Relaxed crystal structures

KBaCrF6 (F-43m), relaxed in r2SCAN+U:
{"group": "F-43m", "cell": {"a": 8.117}, "sites": [["Cr", "4a", 0, 0, 0], ["K", "4c", 0.25, 0.25, 0.25], ["Ba", "4d", 0.75, 0.75, 0.75], ["F", "24f", 0.234, 0, 0]]}

KSrCrF6 (I-4), relaxed in r2SCAN+U:
{"group": "I-4", "cell": {"a": 5.611, "c": 8.213}, "sites": [["Cr", "2a", 0, 0, 0], ["K", "2c", 0, 0.5, 0.25], ["Sr", "2d", 0, 0.5, 0.75], ["F", "4e", 0, 0, 0.232], ["F", "8g", 0.2886, 0.1763, 0.011]]}

KBaCrF6 (P63mc), relaxed in r2SCAN+U:
{"group": "P6_3mc", "cell": {"a": 5.736, "c": 9.184}, "sites": [["Cr", "2b", "1/3", "2/3", 0.25], ["Ba", "2b", "1/3", "2/3", 0.8648], ["K", "2a", 0, 0, 0.1005], ["F", "6c", 0.1707, 0.8293, 0.3606], ["F", "6c", 0.4883, 0.5117, 0.1281]]}

KBaCrF6 (P3m1), relaxed in r2SCAN+U:
{"group": "P3m1", "cell": {"a": 5.678, "c": 4.544}, "sites": [["Cr", "1a", 0, 0, 0], ["Ba", "1b", "1/3", "2/3", 0.7072], ["K", "1c", "2/3", "1/3", 0.266], ["F", "3d", 0.1662, 0.8338, 0.2206], ["F", "3d", 0.8386, 0.1614, 0.7655]]}

KSrCrF6 (P63), relaxed in r2SCAN+U:
{"group": "P6_3", "cell": {"a": 5.611, "c": 8.913}, "sites": [["Cr", "2b", "1/3", "2/3", 0.25], ["Sr", "2b", "1/3", "2/3", 0.8572], ["K", "2a", 0, 0, 0.1011], ["F", "6c", 0.1426, 0.807, 0.362], ["F", "6c", 0.5049, 0.5206, 0.1264]]}

KSrCrF6 (P31c), relaxed in r2SCAN+U:
{"group": "P31c", "cell": {"a": 5.751, "c": 8.69}, "sites": [["Cr", "2b", "1/3", "2/3", 0.25], ["Sr", "2b", "1/3", "2/3", 0.8492], ["K", "2a", 0, 0, 0.0967], ["F", "6c", 0.1059, 0.7623, 0.3609], ["F", "6c", 0.5348, 0.5616, 0.1234]]}

KCaCrF6 (R3), relaxed in r2SCAN+U:
{"group": "R3", "cell": {"a": 5.853, "c": 14.33}, "sites": [["Cr", "3a", 0, 0, 0], ["Ca", "3a", 0, 0, 0.5], ["K", "3a", 0, 0, 0.2499], ["F", "9b", 0.1632, 0.3079, 0.077], ["F", "9b", 0.8352, 0.6921, 0.923]]}

KSrCrF6 (R3), relaxed in r2SCAN+U:
{"group": "R3", "cell": {"a": 6.053, "c": 14.572}, "sites": [["Cr", "3a", 0, 0, 0], ["Sr", "3a", 0, 0, 0.5007], ["K", "3a", 0, 0, 0.2455], ["F", "9b", 0.1926, 0.2932, 0.076], ["F", "9b", 0.798, 0.7067, 0.9248]]}

KPbCrF6 (F-43m), relaxed in r2SCAN+U:
{"group": "F-43m", "cell": {"a": 7.933}, "sites": [["Cr", "4a", 0, 0, 0], ["K", "4c", 0.25, 0.25, 0.25], ["Pb", "4d", 0.75, 0.75, 0.75], ["F", "24f", 0.2388, 0, 0]]}
